Relaxed structures: I41md TaAs(001) on P63mc AlN(11-20)

9 cells of TaAs(001) on 4 of AlN(11-20), with [100] along [0001]; the film is strained by +4.2% and −3.6% in the plane and +0.0% along its normal. The learned potential PET-MAD placed the film on the substrate, for up to three pairs of terminations. DFT then relaxed up to 6 Å on each side of the interface, with the rest of the substrate held and the rest of the film rigid, and the same atoms of each slab alone.

The interface (96 Al, 36 As, 96 N and 36 Ta atoms), relaxed in r2SCAN+rVV10:
264
Lattice="9.9436 0 0 0 10.7442 0 0 0 43.2" pbc="T T F"
N 3.107 0.896 7.225
N 8.079 0.896 7.225
N 0.623 4.478 7.226
N 5.595 4.478 7.226
N 3.107 6.269 7.225
N 8.079 6.269 7.225
N 0.623 9.85 7.226
N 5.595 9.85 7.226
Al 4.869 0.734 7.396
Al 9.841 0.734 7.396
Al 2.385 4.64 7.393
Al 7.357 4.64 7.393
Al 4.869 6.106 7.396
Al 9.841 6.106 7.396
Al 2.385 10.012 7.393
Al 7.357 10.012 7.393
N 0.591 1.79 8.746
Al 2.488 1.804 8.708
N 5.563 1.79 8.746
Al 7.459 1.804 8.708
Al 0.001 3.568 8.707
N 3.077 3.582 8.744
Al 4.973 3.568 8.707
N 8.049 3.582 8.744
N 0.591 7.162 8.746
Al 2.488 7.176 8.708
N 5.563 7.162 8.746
Al 7.459 7.176 8.708
Al 0.001 8.94 8.707
Al 4.973 8.94 8.707
N 3.077 8.954 8.744
N 8.049 8.954 8.744
N 3.063 0.905 10.301
Al 4.963 0.891 10.32
N 8.035 0.905 10.301
Al 9.935 0.891 10.32
N 0.577 4.468 10.301
Al 2.478 4.482 10.319
N 5.549 4.468 10.301
Al 7.45 4.482 10.319
N 3.063 6.277 10.301
Al 4.963 6.263 10.32
N 8.035 6.277 10.301
Al 9.935 6.263 10.32
N 0.577 9.84 10.301
N 5.549 9.84 10.301
Al 2.478 9.854 10.319
Al 7.45 9.854 10.319
N 0.582 1.79 11.854
Al 2.478 1.794 11.856
N 5.554 1.79 11.854
Al 7.449 1.794 11.856
N 3.068 3.582 11.853
Al 4.963 3.579 11.855
N 8.039 3.582 11.853
Al 9.935 3.579 11.855
N 0.582 7.162 11.854
Al 2.478 7.166 11.856
N 5.554 7.162 11.854
Al 7.449 7.166 11.856
N 3.068 8.954 11.853
Al 4.963 8.951 11.855
N 8.039 8.954 11.853
Al 9.935 8.951 11.855
N 3.066 0.895 13.402
Al 4.963 0.895 13.402
N 8.038 0.895 13.402
Al 9.935 0.895 13.402
N 0.58 4.477 13.402
Al 2.478 4.477 13.402
N 5.552 4.477 13.402
Al 7.449 4.477 13.402
N 3.066 6.267 13.402
Al 4.963 6.267 13.402
N 8.038 6.267 13.402
Al 9.935 6.267 13.402
N 0.58 9.849 13.402
Al 2.478 9.849 13.402
N 5.552 9.849 13.402
Al 7.449 9.849 13.402
N 0.58 1.791 14.953
Al 2.478 1.791 14.953
N 5.552 1.791 14.953
Al 7.449 1.791 14.953
N 3.066 3.581 14.953
Al 4.963 3.581 14.953
N 8.038 3.581 14.953
Al 9.935 3.581 14.953
N 0.58 7.163 14.953
Al 2.478 7.163 14.953
N 5.552 7.163 14.953
Al 7.449 7.163 14.953
N 3.066 8.954 14.953
Al 4.963 8.954 14.953
N 8.038 8.954 14.953
Al 9.935 8.954 14.953
N 3.066 0.895 16.504
Al 4.963 0.895 16.504
N 8.038 0.895 16.504
Al 9.935 0.895 16.504
N 0.58 4.477 16.504
Al 2.478 4.477 16.504
N 5.552 4.477 16.504
Al 7.449 4.477 16.504
N 3.066 6.267 16.504
Al 4.963 6.267 16.504
N 8.038 6.267 16.504
Al 9.935 6.267 16.504
N 0.58 9.849 16.504
Al 2.478 9.849 16.504
N 5.552 9.849 16.504
Al 7.449 9.849 16.504
N 0.58 1.791 18.054
Al 2.478 1.791 18.054
N 5.552 1.791 18.054
Al 7.449 1.791 18.054
N 3.066 3.581 18.054
Al 4.963 3.581 18.054
N 8.038 3.581 18.054
Al 9.935 3.581 18.054
N 0.58 7.163 18.054
Al 2.478 7.163 18.054
N 5.552 7.163 18.054
Al 7.449 7.163 18.054
N 3.066 8.954 18.054
Al 4.963 8.954 18.054
N 8.038 8.954 18.054
Al 9.935 8.954 18.054
N 3.067 0.901 19.616
Al 4.961 0.901 19.623
N 8.034 0.893 19.598
Al 9.935 0.902 19.604
N 0.58 4.482 19.61
Al 2.473 4.479 19.618
N 5.549 4.473 19.601
Al 7.451 4.476 19.593
Al 0 6.273 19.62
N 3.061 6.274 19.613
Al 4.955 6.265 19.598
N 8.044 6.266 19.587
N 0.58 9.853 19.602
Al 2.479 9.853 19.622
N 5.551 9.855 19.601
Al 7.449 9.851 19.603
N 0.587 1.805 21.148
Al 7.434 1.791 21.132
Al 4.938 3.58 21.145
N 8.051 3.563 21.128
N 5.542 7.164 21.137
Al 7.444 7.172 21.11
Al 0 8.958 21.148
Al 4.952 8.96 21.137
Al 2.479 1.793 21.17
N 5.536 1.794 21.203
Al 0.007 3.598 21.172
N 3.047 3.589 21.186
N 0.593 7.175 21.181
Al 2.48 7.182 21.167
N 3.061 8.98 21.202
N 8.039 8.96 21.164
Al 7.422 4.486 22.624
N 8.13 6.208 22.575
N 8.052 0.884 22.663
Al 9.94 0.92 22.685
N 5.551 4.478 22.654
Al 4.935 6.25 22.71
N 3.038 6.274 22.716
N 0.592 9.887 22.683
N 5.546 9.915 22.661
Al 7.418 9.856 22.716
N 3.045 0.929 22.763
Al 4.945 0.925 22.81
N 0.592 4.479 22.753
Al 2.497 4.484 22.78
Al 0.054 6.288 22.778
Al 2.498 9.849 22.819
Al 7.498 7.086 24.005
N 5.711 7.229 24.041
Al 5.028 8.881 24.072
Al 7.532 1.835 24.158
N 0.502 1.867 24.225
N 7.848 3.666 24.217
Al 9.805 9.078 24.171
Al 2.417 1.916 24.265
Al 5.151 3.555 24.258
N 3.251 3.662 24.321
Al 9.77 3.668 24.307
Al 2.414 7.095 24.306
N 3.193 8.863 24.31
N 7.936 8.885 24.253
N 0.534 7.276 24.372
N 5.594 1.684 24.463
Ta 0.329 1.057 26.156
Ta 7.128 4.664 26.175
Ta 3.474 4.771 26.188
Ta 6.909 8.358 26.204
Ta 3.825 1.19 26.445
Ta 3.623 8.301 26.372
Ta 6.831 1.176 26.532
Ta 0.429 8.275 26.526
Ta 0.434 4.886 26.608
As 1.975 2.905 27.228
As 8.695 2.923 27.221
As 5.337 6.456 27.153
As 8.556 6.571 27.233
As 8.602 10.099 27.234
As 5.308 3.1 27.263
As 5.303 10.064 27.286
As 2.033 10.154 27.262
As 2.09 6.579 27.402
Ta 2.008 1.175 29.18
Ta 5.319 1.188 29.194
Ta 8.587 1.171 29.169
Ta 1.969 4.716 29.239
Ta 8.633 4.739 29.174
Ta 5.295 4.781 29.167
Ta 5.294 8.297 29.178
Ta 8.609 8.335 29.19
Ta 1.997 8.37 29.253
As 0.322 2.929 30.174
As 3.652 2.968 30.169
As 6.962 2.979 30.164
As 0.321 6.548 30.178
As 3.646 6.539 30.184
As 6.964 6.537 30.161
As 0.32 10.143 30.165
As 3.664 10.137 30.177
As 6.95 10.113 30.168
Ta 1.987 2.962 32.161
Ta 5.302 2.962 32.161
Ta 8.616 2.962 32.161
Ta 1.987 6.543 32.161
Ta 5.302 6.543 32.161
Ta 8.616 6.543 32.161
Ta 1.987 10.124 32.161
Ta 5.302 10.124 32.161
Ta 8.616 10.124 32.161
As 0.33 1.17 33.108
As 3.645 1.17 33.108
As 6.959 1.17 33.108
As 0.33 4.751 33.108
As 3.645 4.751 33.108
As 6.959 4.751 33.108
As 0.33 8.333 33.108
As 3.645 8.333 33.108
As 6.959 8.333 33.108
Ta 0.331 2.958 35.066
Ta 3.645 2.958 35.066
Ta 6.96 2.958 35.066
Ta 0.331 6.54 35.066
Ta 3.645 6.54 35.066
Ta 6.96 6.54 35.066
Ta 0.331 10.121 35.066
Ta 3.645 10.121 35.066
Ta 6.96 10.121 35.066
As 1.986 1.165 36.06
As 5.301 1.165 36.06
As 8.615 1.165 36.06
As 1.986 4.746 36.06
As 5.301 4.746 36.06
As 8.615 4.746 36.06
As 1.986 8.328 36.06
As 5.301 8.328 36.06
As 8.615 8.328 36.06

The strained slab of I41md TaAs(001) alone (36 As and 36 Ta atoms), relaxed in r2SCAN+rVV10:
72
Lattice="9.9436 0 0 0 10.7442 0 0 0 22.4" pbc="T T F"
Ta 0.291 1.229 6.396
Ta 3.606 1.229 6.396
Ta 6.92 1.229 6.396
Ta 0.291 4.81 6.396
Ta 3.606 4.81 6.396
Ta 6.92 4.81 6.396
Ta 0.291 8.392 6.396
Ta 3.606 8.392 6.396
Ta 6.92 8.392 6.396
As 1.949 3.019 7.04
As 5.263 3.019 7.04
As 8.578 3.019 7.04
As 1.949 6.601 7.04
As 5.263 6.601 7.04
As 8.578 6.601 7.04
As 1.949 10.182 7.04
As 5.263 10.182 7.04
As 8.578 10.182 7.04
Ta 1.956 1.229 9.024
Ta 5.271 1.229 9.024
Ta 8.585 1.229 9.024
Ta 1.956 4.81 9.024
Ta 5.271 4.81 9.024
Ta 8.585 4.81 9.024
Ta 1.956 8.392 9.024
Ta 5.271 8.392 9.024
Ta 8.585 8.392 9.024
As 0.298 3.019 10.008
As 3.613 3.019 10.008
As 6.927 3.019 10.008
As 0.298 6.601 10.008
As 3.613 6.601 10.008
As 6.927 6.601 10.008
As 0.298 10.182 10.008
As 3.613 10.182 10.008
As 6.927 10.182 10.008
Ta 1.956 3.019 12
Ta 5.27 3.019 12
Ta 8.585 3.019 12
Ta 1.956 6.601 12
Ta 5.27 6.601 12
Ta 8.585 6.601 12
Ta 1.956 10.182 12
Ta 5.27 10.182 12
Ta 8.585 10.182 12
As 0.299 1.228 12.947
As 3.613 1.228 12.947
As 6.928 1.228 12.947
As 0.299 4.809 12.947
As 3.613 4.809 12.947
As 6.928 4.809 12.947
As 0.299 8.39 12.947
As 3.613 8.39 12.947
As 6.928 8.39 12.947
Ta 0.299 3.016 14.905
Ta 3.614 3.016 14.905
Ta 6.928 3.016 14.905
Ta 0.299 6.597 14.905
Ta 3.614 6.597 14.905
Ta 6.928 6.597 14.905
Ta 0.299 10.179 14.905
Ta 3.614 10.179 14.905
Ta 6.928 10.179 14.905
As 1.955 1.223 15.9
As 5.269 1.223 15.9
As 8.584 1.223 15.9
As 1.955 4.804 15.9
As 5.269 4.804 15.9
As 8.584 4.804 15.9
As 1.955 8.386 15.9
As 5.269 8.386 15.9
As 8.584 8.386 15.9
